Relaxed surfaces of SrCaZn2O4 (P21/m)

Miller indices refer to the conventional cell with roughly a = 5.7 Å, b = 3.3 Å, c = 11.2 Å, beta = 90.3°. A slab's termination, or an adsorbate's site, needn't be the most stable one. Unless it was free, the lattice is the bulk crystal's, which may come from another functional.

A (101) slab (6 Ca, 24 O, 6 Sr and 12 Zn atoms), relaxed in r2SCAN:
48
Lattice="3.2568 0 0 0 12.6041 0 0 0 29.8931" pbc="T T F"
Zn 0.814 4.15 7.905
O 2.443 3.191 8.304
O 0.814 5.915 8.466
Ca 0.814 10.703 8.745
Zn 0.814 7.77 8.846
O 2.443 8.955 8.831
O 2.443 12.261 8.979
Sr 0.814 1.546 9.506
Sr 2.443 5.459 10.277
O 0.814 7.312 10.921
Zn 2.443 11.856 11
O 0.814 10.705 11.086
O 0.814 3.772 11.278
O 2.443 1.08 11.54
Ca 2.443 8.963 11.475
Zn 2.443 3.001 12.029
Zn 0.814 6.817 12.804
O 0.814 8.742 13.348
Ca 0.814 0.859 13.447
O 2.443 6.02 13.518
O 2.443 2.579 13.947
Zn 0.814 10.585 13.935
O 2.443 11.706 13.902
Sr 0.814 4.414 14.635
Sr 2.443 8.19 15.258
O 0.814 10.025 15.946
O 0.814 0.898 15.991
Zn 2.443 2.019 15.958
O 0.814 6.584 16.375
Ca 2.443 11.745 16.446
O 2.443 3.863 16.545
Zn 2.443 5.787 17.089
Zn 0.814 9.603 17.864
Ca 0.814 3.641 18.418
O 0.814 11.524 18.353
O 2.443 8.832 18.615
O 2.443 1.899 18.807
Zn 0.814 0.748 18.893
O 2.443 5.292 18.972
Sr 0.814 7.145 19.616
Sr 2.443 11.058 20.387
O 0.814 0.343 20.914
Zn 2.443 4.834 21.047
Ca 2.443 1.901 21.148
O 0.814 3.649 21.062
O 2.443 6.689 21.428
O 0.814 9.413 21.59
Zn 2.443 8.454 21.988

A (10-1) slab (4 Ca, 16 O, 4 Sr and 8 Zn atoms), relaxed in r2SCAN:
32
Lattice="3.2568 0 0 0 12.2799 0 0 0 25.1718" pbc="T T F"
Zn 0.814 9.341 8.068
O 2.443 10.248 8.534
Sr 0.814 2.754 8.578
O 0.814 7.593 8.627
O 2.443 4.63 8.895
O 2.443 1.082 9.014
Zn 0.814 5.76 9.002
Ca 0.814 11.67 9.719
Ca 2.443 7.987 10.292
Zn 2.443 1.625 10.951
O 0.814 2.72 11.113
O 0.814 6.368 11.077
O 0.814 9.467 11.335
O 2.443 12.08 11.534
Sr 2.443 4.566 11.693
Zn 2.443 10.157 12.194
Zn 0.814 6.889 12.978
Sr 0.814 0.2 13.478
O 0.814 4.966 13.638
O 2.443 7.579 13.837
O 2.443 2.046 14.059
O 2.443 10.678 14.095
Zn 0.814 3.141 14.221
Ca 0.814 9.059 14.88
Ca 2.443 5.376 15.453
O 0.814 3.684 16.158
Zn 2.443 11.286 16.17
O 0.814 0.136 16.277
O 2.443 9.453 16.545
Sr 2.443 2.012 16.593
O 0.814 6.798 16.638
Zn 2.443 7.705 17.104
